Relaxed structures: Fd-3m Bi2Sn2O7(110) on I-42d CuGaS2(110)

1 cell of Bi2Sn2O7(110) on 2 of CuGaS2(110), with [1-10] along [1-10]; the film is strained by +0.0% and −1.4% in the plane and +1.7% along its normal. The learned potential PET-MAD placed the film on the substrate, for up to three pairs of terminations. DFT then relaxed up to 6 Å on each side of the interface, with the rest of the substrate held and the rest of the film rigid, and the same atoms of each slab alone.

The interface (20 Bi, 24 Cu, 24 Ga, 70 O, 48 S and 20 Sn atoms), relaxed in r2SCAN+rVV10:
206
Lattice="4.3727 6.0972 0 -8.5019 6.0972 0 0 0 56" pbc="T T F"
S -3.189 2.337 6.676
S -5.254 8.434 6.676
S -7.486 5.406 7
S -1.048 5.406 7
Cu -1.369 3.237 7.529
Ga -5.573 6.471 7.52
Ga 0.864 6.471 7.52
Cu -3.434 9.334 7.529
Cu -6.149 8.968 8.697
Cu 0.289 8.968 8.697
S 0.088 2.283 8.908
S -4.242 5.25 8.875
S 2.195 5.25 8.875
Ga -2.126 6.092 8.873
Ga 4.312 6.092 8.873
S -1.976 8.38 8.908
S -3.174 2.287 10.742
Cu -5.294 6.093 10.737
Cu 1.143 6.093 10.737
S -5.239 8.384 10.742
Ga -1.013 3.061 10.752
S -7.455 5.346 10.759
S -1.018 5.346 10.759
Ga -3.078 9.158 10.752
Cu 0 0 12.628
S 0.029 2.285 12.629
Ga -4.251 3.049 12.628
Ga 2.186 3.049 12.628
S -4.22 5.337 12.626
S 2.218 5.337 12.626
Cu -2.065 6.097 12.628
S -2.035 8.382 12.629
S -3.187 2.288 14.505
Cu -1.032 3.049 14.503
S -1.003 5.334 14.502
Ga -5.283 6.097 14.503
Ga 1.154 6.097 14.503
S -5.252 8.385 14.505
Cu -3.097 9.146 14.503
S -3.067 11.431 14.502
Ga 0 0 16.379
S 0.031 2.288 16.378
Cu -4.251 3.049 16.379
Cu 2.186 3.049 16.379
S -4.221 5.334 16.381
S 2.216 5.334 16.381
Ga -2.065 6.097 16.379
S -2.033 8.385 16.378
Ga -1.032 3.049 18.255
S -7.438 5.337 18.257
S -1.001 5.337 18.257
Cu -5.283 6.097 18.255
Cu 1.154 6.097 18.255
S -5.254 8.382 18.253
S 1.183 8.382 18.253
Ga -3.097 9.146 18.255
Cu 0 0 20.131
S 0.029 2.285 20.133
Ga -4.251 3.049 20.131
Ga 2.186 3.049 20.131
S -4.22 5.337 20.129
S 2.218 5.337 20.129
Cu -2.065 6.097 20.131
S -2.035 8.382 20.133
S -3.187 2.288 22.008
Cu -1.032 3.049 22.007
S -1.003 5.334 22.005
Ga -5.283 6.097 22.007
Ga 1.154 6.097 22.007
S -5.252 8.385 22.008
Cu -3.097 9.146 22.007
S -3.067 11.431 22.005
S -0.004 2.298 23.881
Cu 2.165 3.032 23.909
Cu -4.237 3.063 23.915
S 2.236 5.332 23.875
S -4.218 5.352 23.918
Ga -8.473 6.104 23.881
Ga -2.066 6.117 23.881
S -2.02 8.397 23.873
Ga -1.215 3.072 25.69
S -7.3 5.333 25.697
S -5.186 8.301 25.715
S -1.032 5.347 25.77
Cu 1.15 6.055 25.767
Ga -3.035 9.137 25.794
S 1.056 8.373 25.867
Cu -5.066 5.979 26.005
Ga 1.952 3.47 26.912
Cu -0.201 0.186 27.087
S 0.099 2.346 27.486
Cu -2.226 6.141 27.543
S 2.237 5.492 27.691
S -2.213 8.42 27.732
Ga -0.073 9.213 27.812
S -4.265 5.327 28.024
O -0.989 5.716 29.218
O 0.558 8.389 29.354
Bi -1.127 3.626 29.829
Sn 0.813 6.42 29.822
O 2.719 6.9 30.241
O 0.947 4.348 30.275
Bi -3.027 6.436 31.377
O 0.123 2.264 31.628
O -2.198 4.427 31.631
O -4.983 5.705 31.64
O 0.128 6.908 31.708
O -4.967 10.523 31.706
Sn 1.781 3.415 31.821
Sn 3.82 6.458 31.789
O -2.348 8.76 31.775
Bi -0.291 9.217 31.757
O -7.56 5.851 32.985
O -5.671 8.308 32.966
O 0.843 4.378 33.302
Bi -3.519 9.671 33.316
O 2.704 6.835 33.386
Sn -5.633 6.35 33.5
Bi -1.316 3.66 33.604
Sn 0.735 6.43 33.618
O -3.604 6.701 33.736
O 0.406 8.421 33.868
O -5.616 4.369 33.964
O -1.122 5.804 34.136
O -6.212 6.977 35.421
O -2.968 4.396 35.513
O 1.437 6.034 35.53
Sn -2.539 6.426 35.475
Sn -0.36 9.434 35.462
O -0.511 2.695 35.555
Bi 3.669 6.409 35.642
O -2.12 8.402 35.574
O -4.663 10.249 35.602
Bi 1.788 3.19 35.781
O -5.649 4.393 36.965
O -1.259 5.885 37.01
O 0.575 8.422 36.993
O -3.776 6.871 37.054
Bi -1.738 3.503 37.227
Bi -3.309 9.466 37.228
Sn -5.729 6.385 37.399
Sn 0.666 6.42 37.424
O 0.924 4.402 37.726
O -7.708 5.919 37.743
O 2.679 6.838 37.698
O -6.02 8.38 37.729
Sn 1.732 3.357 39.295
O -5.043 5.981 39.321
Sn 3.908 6.421 39.297
O 0.036 6.932 39.324
O -0.034 2.328 39.376
O -2.591 4.138 39.37
Bi -2.733 6.418 39.431
O -2.552 8.718 39.369
O -5.019 10.508 39.38
Bi -0.342 9.326 39.629
O 0.788 4.393 40.778
O -7.696 5.885 40.823
O -5.862 8.422 40.806
O 2.661 6.871 40.868
Bi -1.244 3.368 41.041
Bi -3.803 9.6 41.04
Sn -5.771 6.42 41.237
Sn 0.708 6.385 41.212
O -5.513 4.402 41.539
O -3.759 6.838 41.511
O 0.418 8.38 41.542
O -1.271 5.919 41.556
O 1.394 5.981 43.134
Sn -2.53 6.421 43.111
O -6.402 6.932 43.137
Sn -0.332 9.454 43.108
O -0.488 2.621 43.182
O -2.954 4.41 43.194
Bi 3.704 6.418 43.244
O -2.099 8.425 43.189
O -4.656 10.235 43.183
Bi 1.722 3.229 43.442
O -5.64 4.407 44.62
O -1.258 5.878 44.638
O 0.627 8.43 44.59
O -3.769 6.834 44.69
Bi -1.741 3.455 44.873
Sn 0.659 6.425 44.99
Bi -3.276 9.54 45.044
Sn -5.745 6.378 45.098
O 2.679 6.868 45.323
O -6.058 8.388 45.326
O 0.875 4.405 45.406
O -7.689 5.853 45.514
Bi -2.858 6.38 46.766
O -2.376 8.44 46.82
Sn 1.778 3.361 46.893
Sn 3.778 6.311 46.932
O 0.123 6.994 46.861
O -4.955 10.388 46.935
O -4.976 6.231 46.976
O -2.357 3.533 47.217
O 0.295 2.014 47.373
Bi -0.239 9.1 47.452
O 0.992 4.228 48.52
O 2.598 6.67 48.508
Sn 0.619 6.271 48.702
Bi -1.087 3.31 48.888
O -1.181 5.477 49.097
O 0.233 8.165 49.273

The strained slab of Fd-3m Bi2Sn2O7(110) alone (20 Bi, 70 O and 20 Sn atoms), relaxed in r2SCAN+rVV10:
110
Lattice="4.3727 6.0972 0 -8.5019 6.0972 0 0 0 33.6" pbc="T T F"
O -1.178 6.292 6.859
O 0.925 8.472 6.964
Bi -1.389 2.967 7.199
Sn 0.738 6.533 7.421
O 1.03 4.537 7.549
O 2.793 6.853 7.688
Bi -2.218 6.457 8.674
O 0.246 2.185 8.805
O -2.002 4.135 8.865
Sn 1.711 3.554 9.138
O -5.121 5.718 9.137
O -2.328 8.765 9.188
O -4.948 10.531 9.165
Sn 3.913 6.422 9.306
O -0.078 6.755 9.269
Bi -4.771 3.638 9.378
O -5.758 8.391 10.344
O 0.766 4.369 10.718
O -7.661 5.969 10.718
O 2.63 6.898 10.75
Bi -3.711 9.329 10.782
Sn -5.699 6.425 10.974
Bi -1.402 3.628 11.089
Sn 0.686 6.432 11.148
O -5.473 4.418 11.409
O -3.79 7.008 11.443
O 0.467 8.405 11.444
O -1.242 5.828 11.544
O -6.312 7.003 12.932
O -0.547 2.713 12.983
O -2.975 4.432 13.014
O 1.425 5.983 13.004
Sn -2.57 6.462 12.973
Sn -0.353 9.445 12.958
Bi 3.727 6.392 13.074
O -2.11 8.437 13.073
O -4.667 10.235 13.051
Bi 1.755 3.227 13.277
O -5.655 4.413 14.449
O -1.265 5.905 14.494
O -3.782 6.89 14.538
O 0.569 8.441 14.477
Bi -1.745 3.522 14.711
Bi -3.315 9.485 14.712
Sn -5.735 6.404 14.882
Sn 0.66 6.44 14.908
O 0.918 4.421 15.21
O -7.715 5.939 15.226
O 2.672 6.858 15.182
O -6.026 8.4 15.213
Sn -0.471 0.344 16.781
Sn 1.726 3.376 16.779
O -5.049 6 16.805
O 0.029 6.952 16.808
O -0.04 2.348 16.859
O -2.597 4.158 16.854
Bi -2.74 6.438 16.915
O -2.559 8.738 16.852
O -5.025 10.527 16.864
Bi -0.348 9.346 17.112
O 0.782 4.413 18.262
O -7.702 5.905 18.307
O -5.868 8.441 18.29
O 2.655 6.89 18.351
Bi -1.251 3.388 18.525
Bi -3.809 9.62 18.524
Sn -5.777 6.44 18.721
Sn 0.702 6.404 18.696
O -5.519 4.421 19.023
O -1.277 5.939 19.04
O -3.765 6.858 18.995
O 0.411 8.4 19.026
O 1.388 6 20.618
Sn -2.536 6.441 20.594
O -6.408 6.952 20.621
Sn -0.338 9.474 20.592
O -0.494 2.64 20.666
O -2.961 4.43 20.677
Bi 3.698 6.438 20.728
O -2.105 8.445 20.673
O -4.662 10.255 20.667
Bi 1.716 3.249 20.925
O -5.646 4.427 22.104
O -1.265 5.897 22.121
O 0.621 8.45 22.074
O -3.775 6.854 22.174
Bi -1.747 3.475 22.356
Sn 0.653 6.445 22.474
Bi -3.283 9.559 22.528
Sn -5.751 6.397 22.582
O 2.672 6.888 22.807
O -6.064 8.407 22.809
O 0.869 4.425 22.89
O -7.695 5.872 22.998
Bi -2.864 6.4 24.249
O 0.117 7.013 24.345
O -2.382 8.46 24.304
Sn 1.772 3.38 24.377
Sn 3.772 6.33 24.415
O -4.961 10.408 24.419
O -4.982 6.251 24.459
O -2.364 3.553 24.701
O 0.289 2.034 24.857
Bi -0.245 9.12 24.936
O 0.985 4.247 26.004
O 2.592 6.69 25.992
Sn 0.613 6.29 26.186
Bi -1.093 3.329 26.372
O -1.187 5.497 26.581
O 0.227 8.184 26.757
